Relaxed point defects in B4C (Cm)

Each is one defect in a periodic cell, named by the atoms that it adds and removes. Nearby atoms may have rearranged, and its site needn't be the most stable one. Unless it was free, the lattice is the bulk crystal's, which may come from another functional.

Mo in place of one B atom (B95C24Mo, charge +4, atomic moments summing to 0.8 μB), loosely relaxed in r2SCAN:
120
Lattice="-4.8624 0 8.8413 -8.7532 -5.5942 -0.0008 8.7532 -5.5942 0.0008" pbc="T T T"
C -6.966 -5.593 0.016
B -0.002 -5.594 0.008
Mo 7.233 -5.584 0.098
B 0.877 -9.843 0.509
B 0.872 -7.048 0.534
B -3.494 -6.944 0.53
B 5.236 -6.948 0.512
B -3.494 -4.244 0.526
B 5.231 -4.23 0.522
B 0.865 -4.135 0.534
B 0.878 -1.341 0.508
B -1.972 -7.495 1.336
B -6.318 -6.461 1.348
B 2.384 -6.488 1.333
B -6.32 -4.726 1.348
B 2.381 -4.695 1.331
B -1.973 -3.697 1.336
B -2.029 -1.9 1.335
B -2.032 -9.292 1.351
B -4.927 -7.498 1.444
B 3.804 -7.474 1.446
B -0.559 -6.501 1.447
B -0.559 -4.687 1.444
B -4.927 -3.684 1.443
B 3.8 -3.706 1.452
B -0.49 -10.273 1.635
B -0.486 -0.915 1.633
B -7.756 -7.022 2.313
B -3.4 -6.971 2.28
B 0.962 -7.014 2.278
B 5.299 -6.956 2.302
B -7.762 -4.166 2.311
B -3.397 -4.214 2.279
B 0.956 -4.174 2.279
B 5.295 -4.227 2.307
B -2.545 -8.409 2.822
B -6.88 -5.594 2.836
B 1.838 -5.592 2.79
B -2.543 -2.777 2.819
B -4.348 -8.386 2.916
B 0.051 -5.595 2.917
B -4.346 -2.799 2.913
C 1.098 -8.385 3.093
B -8.646 -5.597 3.056
C -3.249 -5.593 3.093
C 5.468 -5.594 3.116
C 1.093 -2.807 3.096
B -0.25 -8.395 3.567
B -4.586 -5.593 3.602
B 4.124 -5.595 3.606
B -0.255 -2.793 3.566
C -1.583 -8.403 4.096
C -5.928 -5.594 4.101
C 2.774 -5.595 4.09
C -1.587 -2.786 4.096
B -6.81 -8.372 4.412
C -5.064 -8.387 4.395
B -11.16 -5.596 4.437
B -2.383 -5.595 4.413
C -0.658 -5.595 4.41
B -6.806 -2.829 4.409
C -5.06 -2.804 4.391
C -9.417 -5.596 4.466
B -1.55 -7.053 4.949
B 2.838 -6.987 4.903
B 2.842 -4.208 4.905
B -1.555 -4.136 4.949
B -1.54 -9.758 4.971
B -5.923 -6.948 4.954
B -5.91 -4.245 4.951
B -1.54 -1.434 4.972
B -4.387 -9.279 5.751
B -4.406 -7.49 5.76
B -8.796 -6.495 5.807
B -2.996 -6.505 5.845
B -0.047 -6.514 5.795
B -8.794 -4.704 5.804
B -2.995 -4.684 5.843
B -0.057 -4.689 5.788
B -4.403 -3.704 5.759
B -4.389 -1.916 5.75
B -2.988 -10.284 5.865
B 1.401 -7.554 5.857
B -7.375 -7.454 5.859
B -7.369 -3.744 5.852
B 1.404 -3.646 5.872
B -2.99 -0.906 5.866
B -5.833 -9.752 6.631
B -5.843 -1.452 6.628
B -1.48 -9.769 6.716
B -5.841 -6.963 6.706
B -1.517 -7.037 6.708
B -5.836 -4.23 6.702
B -1.52 -4.153 6.709
B -1.482 -1.423 6.717
B 1.053 -5.555 6.964
C 2.682 -5.605 7.078
B -4.944 -8.391 7.218
B -9.359 -5.595 7.243
B -4.946 -2.803 7.211
B -6.768 -8.367 7.325
B -2.478 -5.595 7.32
B -0.726 -5.595 7.259
B -6.77 -2.829 7.316
B -11.15 -5.595 7.359
C -1.365 -8.387 7.535
C -5.724 -5.596 7.528
C -1.367 -2.806 7.54
B -2.706 -8.438 8.029
B -7.071 -5.594 7.994
B -2.711 -2.739 8.025
C -4.046 -8.441 8.542
C -8.404 -5.593 8.523
C 0.305 -5.581 8.465
C -4.054 -2.737 8.538
B -9.235 -8.379 8.836
C -7.503 -8.354 8.806
C -3.147 -5.59 8.813
B -9.232 -2.808 8.83
C -7.501 -2.832 8.798
